Relaxed structures from a DFT study of these cases:
- a single Ru adatom on bare α-Al2O3(0001)
- a 2-atom Ru cluster on bare α-Al2O3(0001)
- a 3-atom Ru cluster on bare α-Al2O3(0001)
- a 4-atom Ru cluster on bare α-Al2O3(0001)
- a 5-atom Ru cluster on bare α-Al2O3(0001)
- a 6-atom Ru cluster on bare α-Al2O3(0001)

They can include metastable forms and reference structures, such as a clean host or a free molecule. Learned potentials proposed many of the starting structures, and made any amorphous part.

A slab (Al56O84Ru2, net moment 2 μB), relaxed in PBEsol with the first 35 atoms held:
142
Lattice="12.5758 0 0 -6.2879 10.891 0 0 0 25.3" pbc="T T F"
Al 0.001 0 2
Al 8.085 1.556 2
Al 3.594 3.112 2
Al -0.897 4.668 2
Al 7.187 6.224 2
Al 2.696 7.78 2
Al -1.796 9.336 2
O 11.002 0.59 2.137
O 1.299 1.069 2.137
O 3.871 1.453 2.137
O 6.511 2.146 2.137
O 9.383 2.625 2.137
O -0.621 3.009 2.137
O 2.019 3.702 2.137
O 4.892 4.181 2.137
O 7.464 4.565 2.137
O -2.472 5.258 2.137
O 0.401 5.737 2.137
O 2.972 6.121 2.137
O 5.612 6.814 2.137
O -4.091 7.293 2.137
O -1.519 7.677 2.137
O 1.121 8.369 2.137
O 3.994 8.848 2.137
O 6.565 9.233 2.137
O -3.37 9.925 2.137
O -0.498 10.404 2.137
O 2.074 10.789 2.137
Al 5.39 1.038 3.002
Al 0.899 2.593 3.002
Al 8.984 4.149 3.002
Al 4.492 5.705 3.002
Al 0.001 7.261 3.002
Al -4.49 8.817 3.002
Al 3.594 10.373 3.002
Al 2.697 0.517 3.298
Al 10.784 2.071 3.296
Al 6.283 3.631 3.287
Al 1.798 5.188 3.296
Al -2.688 6.748 3.294
Al 5.388 8.301 3.298
Al 0.895 9.85 3.297
O 4.272 0.059 4.293
O 6.787 0.545 4.28
O 9.595 0.955 4.317
O -0.219 1.618 4.296
O 2.294 2.111 4.283
O 5.109 2.485 4.275
O 7.885 3.169 4.288
O 10.389 3.671 4.301
O 0.615 4.043 4.288
O 3.376 4.737 4.276
O 5.907 5.232 4.287
O 8.7 5.606 4.281
O -1.123 6.273 4.304
O 1.395 6.784 4.29
O 4.206 7.165 4.295
O 6.97 7.858 4.282
O -3.089 8.34 4.292
O -0.288 8.702 4.285
O 2.481 9.406 4.304
O 4.99 9.902 4.302
O -4.779 10.273 4.298
Al 0.001 0.004 5.204
Al 8.056 1.532 5.181
Al 3.592 3.111 5.157
Al -0.872 4.658 5.21
Al 7.187 6.257 5.172
Al 2.684 7.78 5.205
Al -1.79 9.327 5.2
Al 9 4.16 5.514
Al 5.37 1.011 5.626
Al 0.905 2.586 5.606
Al 4.483 5.727 5.612
Al -0.001 7.263 5.608
Al -4.485 8.837 5.607
Al 3.596 10.37 5.618
O 6.71 2.033 6.43
O 4.703 4.072 6.415
O 8.377 0.133 6.51
O 11.166 0.486 6.525
O 1.119 0.976 6.515
O 3.873 1.68 6.479
O -0.6 3.211 6.504
O 2.194 3.596 6.482
O 7.516 4.755 6.471
O -2.346 5.116 6.545
O 0.208 5.638 6.507
O 2.967 6.34 6.477
O 5.815 6.698 6.483
O 8.303 7.213 6.484
O -1.509 7.877 6.508
O 1.289 8.258 6.515
O 3.817 8.748 6.526
O 6.575 9.437 6.516
O -3.193 9.821 6.511
O -0.677 10.28 6.472
O 9.174 2.656 6.636
Al 6.267 3.619 7.272
Al 2.737 0.528 7.534
Al 1.824 5.189 7.502
Al -2.689 6.769 7.532
Al 5.385 8.265 7.539
Al 0.878 9.867 7.531
Al 10.802 2.072 7.567
Al 3.591 3.115 7.741
Al 8.017 1.537 7.831
Al -0.868 4.66 7.827
Al 7.195 6.246 7.767
Al 2.723 7.752 7.812
Al -1.779 9.38 7.804
Al -6.276 10.877 7.798
Al 9.021 4.132 8.217
O 5.179 2.667 8.535
O 6.043 5.075 8.537
O 6.891 0.457 8.65
O 3.222 4.635 8.605
O 8.704 5.785 8.597
O 4.131 0.012 8.656
O 9.573 1.153 8.676
O -0.391 1.504 8.692
O 2.51 2.014 8.667
O 7.615 3.151 8.653
O -1.998 3.554 8.664
O 0.657 4.251 8.669
O -1.294 6.194 8.66
O 1.59 6.653 8.672
O 4.24 7.277 8.686
O 6.79 7.734 8.682
O -2.898 8.24 8.67
O -0.274 8.931 8.682
O 2.293 9.292 8.665
O 5.172 9.764 8.675
O -4.753 10.49 8.678
Al 0.918 2.582 8.783
Al 0.012 7.266 8.754
Al -4.483 8.822 8.777
Al 3.591 10.377 8.769
Al 4.503 5.627 9.163
Al 5.378 1.012 9.361
Ru 6.059 3.549 10.135
Ru 5.393 2.164 11.616

A slab (Al56O84Ru2, net moment 2 μB), relaxed in rev-vdW-DF2 with the first 35 atoms held:
142
Lattice="12.5758 0 0 -6.2879 10.891 0 0 0 25.3" pbc="T T F"
Al 0.001 0 2
Al 8.085 1.556 2
Al 3.594 3.112 2
Al -0.897 4.668 2
Al 7.187 6.224 2
Al 2.696 7.78 2
Al -1.796 9.336 2
O 11.002 0.59 2.137
O 1.299 1.069 2.137
O 3.871 1.453 2.137
O 6.511 2.146 2.137
O 9.383 2.625 2.137
O -0.621 3.009 2.137
O 2.019 3.702 2.137
O 4.892 4.181 2.137
O 7.464 4.565 2.137
O -2.472 5.258 2.137
O 0.401 5.737 2.137
O 2.972 6.121 2.137
O 5.612 6.814 2.137
O -4.091 7.293 2.137
O -1.519 7.677 2.137
O 1.121 8.369 2.137
O 3.994 8.848 2.137
O 6.565 9.233 2.137
O -3.37 9.925 2.137
O -0.498 10.404 2.137
O 2.074 10.789 2.137
Al 5.39 1.038 3.002
Al 0.899 2.593 3.002
Al 8.984 4.149 3.002
Al 4.492 5.705 3.002
Al 0.001 7.261 3.002
Al -4.49 8.817 3.002
Al 3.594 10.373 3.002
Al 2.697 0.517 3.305
Al 10.784 2.072 3.305
Al 6.283 3.631 3.294
Al 1.798 5.188 3.303
Al -2.688 6.748 3.302
Al 5.388 8.301 3.306
Al 0.896 9.85 3.305
O 4.271 0.059 4.303
O 6.788 0.546 4.289
O 9.595 0.956 4.326
O -0.219 1.617 4.304
O 2.297 2.111 4.293
O 5.107 2.486 4.284
O 7.883 3.169 4.3
O 10.389 3.67 4.313
O 0.615 4.043 4.298
O 3.375 4.737 4.285
O 5.906 5.231 4.296
O 8.7 5.606 4.292
O -1.123 6.273 4.313
O 1.397 6.783 4.3
O 4.206 7.165 4.304
O 6.969 7.855 4.292
O -3.089 8.339 4.3
O -0.288 8.704 4.295
O 2.48 9.406 4.312
O 4.991 9.902 4.31
O -4.779 10.273 4.306
Al 0.002 0.003 5.214
Al 8.056 1.532 5.193
Al 3.591 3.112 5.17
Al -0.872 4.659 5.22
Al 7.187 6.254 5.184
Al 2.685 7.782 5.216
Al -1.791 9.327 5.21
Al 9.001 4.159 5.54
Al 5.37 1.011 5.64
Al 0.905 2.584 5.626
Al 4.482 5.728 5.627
Al 0 7.264 5.628
Al -4.486 8.835 5.626
Al 3.597 10.371 5.637
O 4.703 4.074 6.436
O 8.374 0.131 6.526
O 11.17 0.49 6.54
O 1.123 0.971 6.532
O 3.874 1.678 6.502
O 6.707 2.035 6.452
O -0.603 3.211 6.52
O 2.195 3.597 6.5
O 7.507 4.755 6.49
O 0.213 5.634 6.523
O 2.968 6.339 6.498
O 5.81 6.701 6.503
O 8.303 7.207 6.501
O -1.513 7.877 6.522
O 1.293 8.263 6.53
O 3.819 8.747 6.542
O 6.57 9.436 6.532
O -3.192 9.823 6.526
O -0.675 10.282 6.492
O -2.339 5.122 6.563
O 9.178 2.648 6.656
Al 6.264 3.621 7.295
Al 1.824 5.189 7.519
Al -2.689 6.769 7.544
Al 0.88 9.864 7.546
Al 2.734 0.526 7.551
Al 10.805 2.07 7.579
Al 5.384 8.271 7.554
Al 8.021 1.532 7.85
Al 3.589 3.116 7.764
Al -0.863 4.661 7.843
Al 7.192 6.246 7.787
Al 2.721 7.756 7.832
Al -1.782 9.376 7.823
Al -6.275 10.877 7.817
Al 9.023 4.129 8.306
O 5.175 2.666 8.573
O 3.225 4.637 8.632
O 6.037 5.078 8.569
O 8.701 5.788 8.628
O 4.129 0.007 8.68
O 6.893 0.456 8.675
O 9.575 1.148 8.706
O -0.383 1.505 8.717
O 2.506 2.015 8.696
O 7.617 3.142 8.687
O -1.987 3.552 8.696
O 0.657 4.247 8.698
O -1.29 6.194 8.686
O 1.586 6.658 8.699
O 4.237 7.283 8.712
O 6.792 7.736 8.709
O -2.903 8.24 8.697
O -0.275 8.925 8.707
O 2.297 9.295 8.696
O 5.169 9.77 8.704
O -4.756 10.482 8.707
Al 0.919 2.583 8.882
Al 0.01 7.264 8.857
Al -4.483 8.819 8.876
Al 3.591 10.377 8.872
Al 4.498 5.637 9.202
Al 5.377 1.001 9.388
Ru 6.055 3.553 10.194
Ru 5.386 2.138 11.669

A slab (Al56O84Ru3, net moment 6 μB), relaxed in r2SCAN+rVV10 with the first 35 atoms held:
143
Lattice="12.5758 0 0 -6.2879 10.891 0 0 0 25.3" pbc="T T F"
Al 0.001 0 2
Al 8.085 1.556 2
Al 3.594 3.112 2
Al -0.897 4.668 2
Al 7.187 6.224 2
Al 2.696 7.78 2
Al -1.796 9.336 2
O 11.002 0.59 2.137
O 1.299 1.069 2.137
O 3.871 1.453 2.137
O 6.511 2.146 2.137
O 9.383 2.625 2.137
O -0.621 3.009 2.137
O 2.019 3.702 2.137
O 4.892 4.181 2.137
O 7.464 4.565 2.137
O -2.472 5.258 2.137
O 0.401 5.737 2.137
O 2.972 6.121 2.137
O 5.612 6.814 2.137
O -4.091 7.293 2.137
O -1.519 7.677 2.137
O 1.121 8.369 2.137
O 3.994 8.848 2.137
O 6.565 9.233 2.137
O -3.37 9.925 2.137
O -0.498 10.404 2.137
O 2.074 10.789 2.137
Al 5.39 1.038 3.002
Al 0.899 2.593 3.002
Al 8.984 4.149 3.002
Al 4.492 5.705 3.002
Al 0.001 7.261 3.002
Al -4.49 8.817 3.002
Al 3.594 10.373 3.002
Al 2.698 0.515 3.284
Al 10.782 2.079 3.285
Al 6.289 3.635 3.285
Al 1.796 5.184 3.277
Al -2.693 6.744 3.289
Al 5.395 8.294 3.278
Al 0.893 9.854 3.282
O 4.287 0.06 4.282
O 6.816 0.558 4.304
O 9.585 0.933 4.295
O -0.225 1.607 4.297
O 2.299 2.109 4.277
O 5.115 2.48 4.278
O 7.868 3.186 4.284
O 10.385 3.669 4.29
O 0.604 4.03 4.277
O 3.381 4.723 4.273
O 5.895 5.233 4.286
O 8.694 5.603 4.293
O -1.119 6.284 4.278
O 1.394 6.778 4.26
O 4.207 7.169 4.27
O 6.973 7.846 4.279
O -3.094 8.343 4.277
O -0.288 8.715 4.276
O 2.487 9.403 4.268
O 4.996 9.903 4.281
O -4.776 10.271 4.28
Al 2.678 7.771 5.123
Al 8.088 1.595 5.193
Al 3.604 3.101 5.158
Al -0.903 4.67 5.183
Al 7.188 6.238 5.194
Al -1.797 9.33 5.185
Al -6.272 10.875 5.192
Al 3.598 10.369 5.517
Al 5.403 1.023 5.595
Al 0.887 2.58 5.574
Al 8.978 4.171 5.603
Al 4.515 5.7 5.601
Al -0.019 7.268 5.613
Al -4.48 8.81 5.591
O 0.21 5.609 6.428
O 2.979 6.341 6.399
O 1.315 8.267 6.425
O 11.127 0.455 6.519
O 1.101 0.973 6.487
O 3.882 1.651 6.469
O 6.704 2.015 6.496
O 9.19 2.542 6.48
O -0.587 3.215 6.525
O 2.186 3.579 6.453
O 4.703 4.063 6.461
O 7.456 4.779 6.501
O -2.294 5.15 6.496
O 5.792 6.719 6.47
O 8.297 7.202 6.498
O -1.533 7.894 6.456
O 3.813 8.79 6.49
O 6.582 9.442 6.473
O -3.196 9.815 6.48
O -0.67 10.301 6.486
O 8.457 0.032 6.592
Al 1.795 5.194 7.316
Al 2.705 0.502 7.478
Al 10.77 2.11 7.519
Al 6.265 3.663 7.513
Al -2.67 6.752 7.512
Al 5.402 8.291 7.484
Al 0.867 9.797 7.527
Al 3.609 3.103 7.729
Al 2.675 7.746 7.653
Al 8.071 1.58 7.806
Al -0.877 4.729 7.794
Al 7.155 6.221 7.787
Al -1.774 9.302 7.774
Al 6.285 10.879 7.791
Al 3.56 10.4 8.235
O 3.199 4.665 8.534
O 1.504 6.647 8.458
O 6.964 0.433 8.641
O 9.604 1.163 8.617
O -0.403 1.524 8.629
O 2.481 2.012 8.605
O 5.107 2.687 8.63
O 7.675 3.114 8.647
O -2 3.599 8.648
O 5.987 5.149 8.648
O 8.694 5.818 8.643
O -1.245 6.249 8.625
O 4.182 7.344 8.588
O 6.771 7.754 8.649
O -2.92 8.23 8.644
O -0.266 8.857 8.608
O 5.125 9.774 8.583
O -4.766 10.473 8.634
O -2.19 10.846 8.623
Al 0.897 2.584 8.703
O 0.676 4.275 8.676
O 2.332 9.235 8.652
Al 5.39 1.024 8.792
Al 8.991 4.166 8.808
Al -4.493 8.812 8.78
Al 4.45 5.73 9.188
Al 0.026 7.271 9.277
Ru 2.169 5.463 10.304
Ru 2.916 7.816 10.588
Ru 1.035 7.101 11.609

A slab (Al56O84Ru3, net moment 6 μB), relaxed in r2SCAN+rVV10 with the first 35 atoms held:
143
Lattice="12.5758 0 0 -6.2879 10.891 0 0 0 25.3" pbc="T T F"
Al 0.001 0 2
Al 8.085 1.556 2
Al 3.594 3.112 2
Al -0.897 4.668 2
Al 7.187 6.224 2
Al 2.696 7.78 2
Al -1.796 9.336 2
O 11.002 0.59 2.137
O 1.299 1.069 2.137
O 3.871 1.453 2.137
O 6.511 2.146 2.137
O 9.383 2.625 2.137
O -0.621 3.009 2.137
O 2.019 3.702 2.137
O 4.892 4.181 2.137
O 7.464 4.565 2.137
O -2.472 5.258 2.137
O 0.401 5.737 2.137
O 2.972 6.121 2.137
O 5.612 6.814 2.137
O -4.091 7.293 2.137
O -1.519 7.677 2.137
O 1.121 8.369 2.137
O 3.994 8.848 2.137
O 6.565 9.233 2.137
O -3.37 9.925 2.137
O -0.498 10.404 2.137
O 2.074 10.789 2.137
Al 5.39 1.038 3.002
Al 0.899 2.593 3.002
Al 8.984 4.149 3.002
Al 4.492 5.705 3.002
Al 0.001 7.261 3.002
Al -4.49 8.817 3.002
Al 3.594 10.373 3.002
Al 2.698 0.522 3.275
Al 10.78 2.079 3.285
Al 6.29 3.629 3.281
Al 1.794 5.186 3.283
Al -2.692 6.736 3.282
Al 5.386 8.298 3.283
Al 0.902 9.855 3.285
O 4.273 0.049 4.28
O 6.794 0.56 4.287
O 9.598 0.93 4.291
O -0.222 1.625 4.272
O 2.296 2.112 4.262
O 5.107 2.49 4.265
O 7.872 3.18 4.282
O 10.376 3.68 4.277
O 0.608 4.049 4.278
O 3.383 4.736 4.27
O 5.89 5.228 4.28
O 8.688 5.615 4.294
O -1.111 6.285 4.281
O 1.408 6.784 4.288
O 4.204 7.158 4.285
O 6.97 7.837 4.291
O -3.088 8.339 4.277
O -0.276 8.707 4.274
O 2.488 9.399 4.287
O 5.012 9.889 4.303
O -4.79 10.257 4.278
Al 3.59 3.11 5.133
Al -0.003 0.032 5.178
Al 8.091 1.566 5.19
Al -0.904 4.667 5.187
Al 7.168 6.21 5.196
Al 2.699 7.782 5.188
Al -1.77 9.32 5.168
Al -4.491 8.806 5.505
Al 5.41 1.033 5.6
Al 0.886 2.615 5.612
Al 8.989 4.151 5.593
Al 4.483 5.702 5.581
Al 0.012 7.249 5.592
Al 3.593 10.376 5.601
O 1.104 0.949 6.421
O 3.878 1.668 6.41
O 2.216 3.604 6.431
O 8.362 0.106 6.493
O 11.196 0.466 6.49
O 6.69 2.046 6.47
O 9.198 2.535 6.494
O -0.635 3.227 6.455
O 4.715 4.08 6.469
O 7.473 4.784 6.485
O -2.302 5.151 6.486
O 0.22 5.636 6.486
O 2.989 6.316 6.501
O 5.772 6.687 6.485
O 8.296 7.254 6.527
O -1.501 7.879 6.465
O 1.297 8.258 6.489
O 3.816 8.755 6.491
O -3.24 9.792 6.479
O -0.7 10.288 6.467
O 6.673 9.399 6.59
Al 2.694 0.552 7.314
Al 10.806 2.087 7.509
Al 6.285 3.615 7.47
Al 1.778 5.149 7.498
Al -2.67 6.725 7.507
Al 5.373 8.29 7.528
Al 0.879 9.873 7.502
Al 3.576 3.101 7.675
Al 0.009 0.066 7.809
Al 8.057 1.549 7.779
Al -0.868 4.632 7.78
Al 7.168 6.202 7.8
Al 2.675 7.783 7.768
Al -1.778 9.319 7.753
Al -4.524 8.788 8.212
O 2.412 1.984 8.475
O 6.899 0.466 8.633
O 9.598 1.143 8.633
O -0.347 1.588 8.622
O 5.077 2.672 8.615
O 7.665 3.079 8.639
O -2.019 3.559 8.644
O 0.645 4.193 8.61
O 3.202 4.591 8.635
O 6.04 5.088 8.634
O 8.705 5.792 8.625
O -1.284 6.174 8.636
O 1.577 6.657 8.638
O 4.19 7.37 8.647
O 6.769 7.733 8.619
O -2.936 8.239 8.572
O -0.28 8.91 8.643
O 2.287 9.315 8.634
O 5.175 9.809 8.635
O -4.713 10.475 8.632
O -2.195 10.884 8.557
Al 4.471 5.709 8.716
Al 8.979 4.136 8.773
Al 0.005 7.248 8.799
Al 3.593 10.378 8.795
Al 5.365 1.029 9.179
Al 0.932 2.606 9.278
Ru 2.768 0.539 10.284
Ru 4.055 2.563 10.718
Ru 1.85 2.106 11.619

A slab (Al56O84Ru3, net moment 6 μB), relaxed in r2SCAN+rVV10 with the first 35 atoms held:
143
Lattice="12.5758 0 0 -6.2879 10.891 0 0 0 25.3" pbc="T T F"
Al 0.001 0 2
Al 8.085 1.556 2
Al 3.594 3.112 2
Al -0.897 4.668 2
Al 7.187 6.224 2
Al 2.696 7.78 2
Al -1.796 9.336 2
O 11.002 0.59 2.137
O 1.299 1.069 2.137
O 3.871 1.453 2.137
O 6.511 2.146 2.137
O 9.383 2.625 2.137
O -0.621 3.009 2.137
O 2.019 3.702 2.137
O 4.892 4.181 2.137
O 7.464 4.565 2.137
O -2.472 5.258 2.137
O 0.401 5.737 2.137
O 2.972 6.121 2.137
O 5.612 6.814 2.137
O -4.091 7.293 2.137
O -1.519 7.677 2.137
O 1.121 8.369 2.137
O 3.994 8.848 2.137
O 6.565 9.233 2.137
O -3.37 9.925 2.137
O -0.498 10.404 2.137
O 2.074 10.789 2.137
Al 5.39 1.038 3.002
Al 0.899 2.593 3.002
Al 8.984 4.149 3.002
Al 4.492 5.705 3.002
Al 0.001 7.261 3.002
Al -4.49 8.817 3.002
Al 3.594 10.373 3.002
Al 2.692 0.514 3.286
Al 10.781 2.073 3.286
Al 6.293 3.628 3.285
Al 1.791 5.188 3.276
Al -2.692 6.744 3.285
Al 5.395 8.303 3.285
Al 0.897 9.856 3.287
O 4.278 0.07 4.29
O 6.789 0.57 4.289
O 9.593 0.936 4.288
O -0.218 1.614 4.284
O 2.297 2.104 4.271
O 5.101 2.511 4.303
O 7.869 3.173 4.285
O 10.382 3.669 4.275
O 0.615 4.04 4.266
O 3.394 4.725 4.281
O 5.897 5.23 4.292
O 8.699 5.598 4.279
O -1.114 6.29 4.267
O 1.417 6.788 4.281
O 4.205 7.16 4.277
O 6.962 7.827 4.296
O -3.097 8.342 4.279
O -0.285 8.719 4.284
O 2.48 9.41 4.275
O 4.995 9.897 4.283
O -4.782 10.258 4.276
Al -0.899 4.666 5.147
Al 8.088 1.559 5.19
Al 3.566 3.089 5.166
Al 7.213 6.213 5.197
Al 2.694 7.813 5.169
Al -1.806 9.337 5.187
Al -6.283 10.883 5.186
Al 4.508 5.715 5.504
Al 5.396 1.038 5.601
Al 0.881 2.567 5.61
Al 8.991 4.141 5.593
Al -0.01 7.281 5.605
Al -4.494 8.818 5.594
Al 3.598 10.389 5.596
O 2.215 3.59 6.418
O 0.215 5.623 6.399
O 8.373 0.103 6.496
O 11.181 0.485 6.492
O 1.117 0.947 6.455
O 3.885 1.69 6.482
O 6.682 2.043 6.5
O 9.208 2.531 6.495
O -0.61 3.236 6.471
O 7.487 4.771 6.483
O -2.295 5.148 6.463
O 3.021 6.304 6.468
O 5.736 6.669 6.531
O 8.29 7.192 6.488
O -1.528 7.901 6.45
O 1.322 8.247 6.47
O 3.805 8.764 6.471
O 6.572 9.432 6.488
O -3.203 9.816 6.489
O -0.676 10.309 6.495
O 4.689 4.203 6.606
Al 1.772 5.18 7.253
Al 2.677 0.525 7.494
Al 10.821 2.086 7.505
Al 6.319 3.626 7.535
Al -2.66 6.748 7.476
Al 5.386 8.32 7.508
Al 0.888 9.825 7.511
Al -0.899 4.686 7.718
Al 0.012 0.034 7.775
Al 8.101 1.544 7.772
Al 3.544 3.084 7.792
Al 7.221 6.216 7.802
Al 2.682 7.793 7.764
Al -1.771 9.313 7.777
Al 4.529 5.682 8.214
O 0.689 4.21 8.527
O 1.513 6.634 8.536
O 6.966 0.442 8.639
O 9.622 1.145 8.643
O -0.356 1.562 8.625
O 2.412 2.008 8.606
O 5.092 2.692 8.635
O -1.98 3.578 8.637
O 3.14 4.68 8.619
O 6.087 5.109 8.627
O 8.744 5.8 8.636
O -1.249 6.212 8.553
O 4.201 7.329 8.572
O 6.795 7.752 8.625
O -2.91 8.22 8.634
O -0.259 8.855 8.632
O 5.173 9.797 8.637
O -4.768 10.477 8.643
O -2.193 10.855 8.625
O 7.712 3.069 8.653
O 2.3 9.296 8.651
Al 5.39 1.035 8.783
Al 9.012 4.142 8.796
Al -4.483 8.819 8.762
Al 3.597 10.375 8.787
Al -0.028 7.24 9.229
Al 0.903 2.553 9.281
Ru 1.571 5.12 10.112
Ru 0.132 6.065 11.625
Ru 0.823 3.586 11.679

A slab (Al56O84Ru3, net moment 6 μB), relaxed in r2SCAN+rVV10 with the first 35 atoms held:
143
Lattice="12.5758 0 0 -6.2879 10.891 0 0 0 25.3" pbc="T T F"
Al 0.001 0 2
Al 8.085 1.556 2
Al 3.594 3.112 2
Al -0.897 4.668 2
Al 7.187 6.224 2
Al 2.696 7.78 2
Al -1.796 9.336 2
O 11.002 0.59 2.137
O 1.299 1.069 2.137
O 3.871 1.453 2.137
O 6.511 2.146 2.137
O 9.383 2.625 2.137
O -0.621 3.009 2.137
O 2.019 3.702 2.137
O 4.892 4.181 2.137
O 7.464 4.565 2.137
O -2.472 5.258 2.137
O 0.401 5.737 2.137
O 2.972 6.121 2.137
O 5.612 6.814 2.137
O -4.091 7.293 2.137
O -1.519 7.677 2.137
O 1.121 8.369 2.137
O 3.994 8.848 2.137
O 6.565 9.233 2.137
O -3.37 9.925 2.137
O -0.498 10.404 2.137
O 2.074 10.789 2.137
Al 5.39 1.038 3.002
Al 0.899 2.593 3.002
Al 8.984 4.149 3.002
Al 4.492 5.705 3.002
Al 0.001 7.261 3.002
Al -4.49 8.817 3.002
Al 3.594 10.373 3.002
Al 2.693 0.519 3.284
Al 10.782 2.073 3.284
Al 6.29 3.631 3.283
Al 1.796 5.186 3.28
Al -2.694 6.741 3.283
Al 5.392 8.301 3.283
Al 0.898 9.854 3.277
O 4.274 0.065 4.281
O 6.785 0.571 4.278
O 9.598 0.936 4.278
O -0.209 1.621 4.278
O 2.304 2.118 4.283
O 5.103 2.494 4.29
O 7.865 3.172 4.29
O 10.385 3.673 4.286
O 0.614 4.042 4.28
O 3.382 4.728 4.284
O 5.896 5.229 4.286
O 8.696 5.599 4.285
O -1.112 6.283 4.284
O 1.404 6.777 4.267
O 4.208 7.149 4.272
O 6.969 7.839 4.289
O -3.098 8.339 4.276
O -0.292 8.716 4.276
O 2.481 9.404 4.266
O 4.999 9.897 4.279
O -4.781 10.268 4.285
Al 2.697 7.783 5.131
Al -0.001 0.007 5.184
Al 8.092 1.554 5.172
Al 3.588 3.115 5.185
Al -0.891 4.662 5.185
Al 7.191 6.222 5.184
Al -1.808 9.329 5.164
Al 5.382 1.05 5.569
Al 0.898 2.591 5.585
Al 8.992 4.15 5.59
Al 4.497 5.704 5.576
Al -0.011 7.246 5.597
Al -4.5 8.819 5.589
Al 3.609 10.376 5.606
O 8.348 0.121 6.433
O 1.311 8.248 6.409
O 3.815 8.73 6.437
O 11.195 0.487 6.462
O 1.118 0.979 6.484
O 3.885 1.664 6.486
O 6.667 2.004 6.531
O 9.198 2.527 6.482
O -0.601 3.216 6.491
O 2.194 3.589 6.485
O 4.711 4.096 6.494
O 7.481 4.769 6.485
O -2.29 5.151 6.485
O 0.226 5.631 6.469
O 2.981 6.316 6.475
O 5.773 6.696 6.501
O 8.3 7.202 6.488
O -1.52 7.903 6.458
O 6.57 9.44 6.493
O -3.199 9.815 6.477
O -0.681 10.327 6.465
Al 0.899 9.828 7.31
Al 2.687 0.518 7.48
Al 10.786 2.063 7.487
Al 6.304 3.629 7.495
Al 1.787 5.192 7.471
Al -2.668 6.75 7.488
Al 5.372 8.327 7.494
Al 2.701 7.78 7.675
Al -1.791 9.325 7.746
Al 8.125 1.531 7.769
Al 3.595 3.119 7.77
Al -0.888 4.697 7.772
Al 7.2 6.233 7.766
Al 6.259 10.889 7.776
O 2.327 9.37 8.441
O 9.632 1.101 8.605
O -0.394 1.53 8.637
O 2.477 2.008 8.629
O 5.118 2.704 8.635
O 7.703 3.061 8.632
O -2.007 3.567 8.626
O 0.634 4.271 8.64
O 3.192 4.657 8.627
O 6.086 5.116 8.632
O 8.72 5.81 8.628
O -1.265 6.231 8.617
O 1.573 6.724 8.624
O 4.183 7.378 8.626
O 6.779 7.755 8.632
O -2.908 8.237 8.635
O -0.235 8.909 8.559
O 5.123 9.798 8.639
O -4.775 10.477 8.626
O -2.179 10.857 8.608
O 6.997 0.406 8.705
Al 5.405 1.043 8.697
Al 0.901 2.603 8.749
Al 4.51 5.716 8.677
Al 8.991 4.148 8.773
Al -4.491 8.82 8.766
Al -0.026 7.285 9.163
Al 3.596 10.383 9.177
Ru 1.407 9.673 10.314
Ru 1.781 7.416 10.827
Ru 1.144 8.83 12.542
